Relaxed structures from a DFT study of Sb on S's site at the I2 stacking fault on (0001) in CdS (P63mc)

They can include metastable forms and reference structures, such as a clean host or a free molecule. Learned potentials proposed many of the starting structures, and made any amorphous part.

A guest at one site (Cd96S95Sb, charge -1), relaxed in r2SCAN:
192
Lattice="12.4917 -7.2121 0 0 14.4242 0 -2.082 -1.202 27.0713" pbc="T T T"
Cd 6.303 -3.636 0.009
Cd 8.383 -0.034 0.011
Cd 10.354 3.577 0.009
Cd 8.274 7.179 0.009
Cd 0.003 7.277 0.009
Cd 4.162 7.277 0.01
Cd 4.272 -0.061 0.053
Cd 2.084 3.731 0.052
Cd 12.385 7.15 0.052
S 6.26 -3.615 2.566
S 10.419 -3.61 2.55
S -0.051 -0.03 2.633
S 4.218 -0.031 2.634
S 8.343 -0.007 2.566
S 6.24 3.602 2.55
S 10.399 3.598 2.565
S 2.084 3.667 2.633
S 0 7.227 2.565
S 4.167 7.227 2.566
S 8.316 7.206 2.565
S 2.084 10.827 2.55
Cd 2.084 1.202 3.265
Cd 10.387 -6.003 3.408
Cd 4.171 -2.429 3.408
Cd 8.341 -2.411 3.379
Cd 6.272 1.21 3.408
Cd 10.412 1.202 3.396
Cd -0.017 4.826 3.408
Cd 4.184 4.825 3.408
Cd 8.318 4.802 3.379
Cd 2.083 8.428 3.379
Cd 6.248 8.414 3.396
Cd -0.004 11.995 3.408
S 8.33 -2.405 5.938
S 2.083 1.202 5.875
S 8.329 4.808 5.938
S 2.083 8.415 5.938
S 10.399 -6.003 5.962
S 4.166 -2.418 5.963
S 6.259 1.209 5.963
S 10.412 1.203 5.95
S -0.011 4.816 5.962
S 4.177 4.815 5.963
S 6.248 8.414 5.95
S 0.001 12.006 5.963
Cd 0.016 0.009 6.725
Cd 4.15 0.008 6.726
Cd 2.083 3.589 6.726
Cd 6.255 -3.607 6.774
Cd 10.405 -3.602 6.78
Cd 8.334 -0.006 6.771
Cd 6.254 3.61 6.78
Cd 10.404 3.606 6.773
Cd 0.005 7.219 6.773
Cd 4.162 7.219 6.77
Cd 8.325 7.206 6.773
Cd 2.083 10.811 6.78
S 6.251 -3.606 9.325
S 10.411 -3.606 9.329
S 0.004 0.002 9.29
S 4.161 0.001 9.291
S 8.331 -0.003 9.322
S 2.082 3.602 9.291
S 6.247 3.606 9.33
S 10.407 3.607 9.324
S 0.003 7.216 9.325
S 4.163 7.216 9.321
S 8.328 7.208 9.324
S 2.083 10.819 9.33
Cd 10.418 -6.017 10.133
Cd 4.168 -2.395 10.135
Cd 2.082 1.202 10.126
Cd 6.24 1.194 10.131
Cd 10.41 1.203 10.145
Cd 0.01 4.806 10.135
Cd 4.155 4.806 10.13
Cd 6.247 8.413 10.145
Cd -0.001 12.031 10.133
Cd 8.331 -2.404 10.151
Cd 8.327 4.807 10.155
Cd 2.084 8.416 10.151
S 10.413 -6.013 12.684
S 4.167 -2.402 12.686
S 8.333 -2.403 12.697
S 2.081 1.202 12.677
S 6.243 1.196 12.681
S 10.406 1.205 12.692
S 0.003 4.811 12.686
S 4.157 4.809 12.681
S 8.324 4.806 12.702
S 2.085 8.418 12.697
S 6.246 8.41 12.693
S -0.001 12.025 12.684
Cd 8.33 -4.811 13.516
Cd 2.083 -1.201 13.519
Cd 6.248 -1.204 13.529
Cd 10.416 -1.199 13.527
Cd 0.001 2.405 13.519
Cd 4.163 2.404 13.51
Cd 8.319 2.399 13.527
Cd 2.081 6.014 13.528
Cd 6.236 6.005 13.527
Cd 10.409 6.01 13.527
Cd -0.001 9.62 13.516
Cd 4.169 9.62 13.527
S 8.323 -4.806 16.059
S 2.086 -1.203 16.063
S 6.253 -1.207 16.071
S 10.411 -1.192 16.07
S 0 2.41 16.063
S 4.167 2.407 16.053
S 8.316 2.399 16.07
S 2.08 6.021 16.071
S 6.234 6.005 16.07
S 10.403 6.008 16.069
S -0.002 9.613 16.058
S 4.172 9.614 16.07
Cd 6.249 -3.607 16.927
Cd 10.402 -3.6 16.896
Cd 0 0.001 16.898
Cd 4.172 0.006 16.895
Cd 8.328 -0.001 16.929
Cd 2.089 3.612 16.895
Cd 6.24 3.604 16.925
Cd 10.406 3.596 16.896
Cd -0.001 7.217 16.926
Cd 4.162 7.215 16.928
Cd 8.315 7.216 16.897
Cd 2.082 10.811 16.896
S 10.387 -3.592 19.431
S -0.002 0.001 19.432
S 4.185 0.014 19.43
S 2.103 3.62 19.43
S 10.408 3.581 19.432
S 8.303 7.226 19.432
S 2.081 10.794 19.431
S 6.248 -3.607 19.466
S 8.327 0 19.467
S 6.241 3.605 19.465
S -0.001 7.217 19.466
S 4.162 7.214 19.467
Cd 2.103 -1.213 20.226
Cd -0.001 2.431 20.226
Cd 10.385 5.998 20.225
Cd 8.332 -4.81 20.322
Cd 6.243 -1.203 20.312
Cd 10.411 -1.201 20.312
Cd 4.157 2.402 20.321
Cd 8.324 2.407 20.312
Cd 2.078 6.011 20.311
Cd 6.245 6.008 20.312
Cd -0.001 9.623 20.321
Cd 4.164 9.62 20.312
S 2.124 -1.225 22.743
S 0 2.453 22.743
S 10.367 5.987 22.742
S 6.247 -1.21 22.849
S 10.416 -1.196 22.849
S 8.319 2.407 22.849
S 2.076 6.017 22.848
S 6.243 6.003 22.849
S 4.171 9.62 22.849
S 8.346 -4.818 22.86
S 4.145 2.394 22.859
S 0 9.638 22.859
Cd -0.001 0.001 23.544
Cd 6.261 -3.614 23.695
Cd 10.441 -3.613 23.702
Cd 4.141 -0.022 23.702
Cd 8.327 0 23.676
Cd 2.051 3.6 23.701
Cd 6.23 3.598 23.695
Cd 10.401 3.637 23.7
Cd 0 7.231 23.695
Cd 4.163 7.213 23.677
Cd 8.35 7.19 23.701
Cd 2.09 10.85 23.702
S 6.285 -3.628 26.243
S 10.383 -3.512 26.24
Sb 0.001 0 26.232
S 4.26 -0.023 26.24
S 8.328 0 26.221
S 10.343 3.535 26.239
S 6.209 3.585 26.242
S 2.111 3.701 26.239
S 4.164 7.213 26.221
S 8.234 7.189 26.239
S 0.001 7.256 26.242
S 2.15 10.748 26.24
Cd 8.384 -4.84 27.054
Cd 4.11 2.373 27.054
Cd 0.001 9.68 27.054
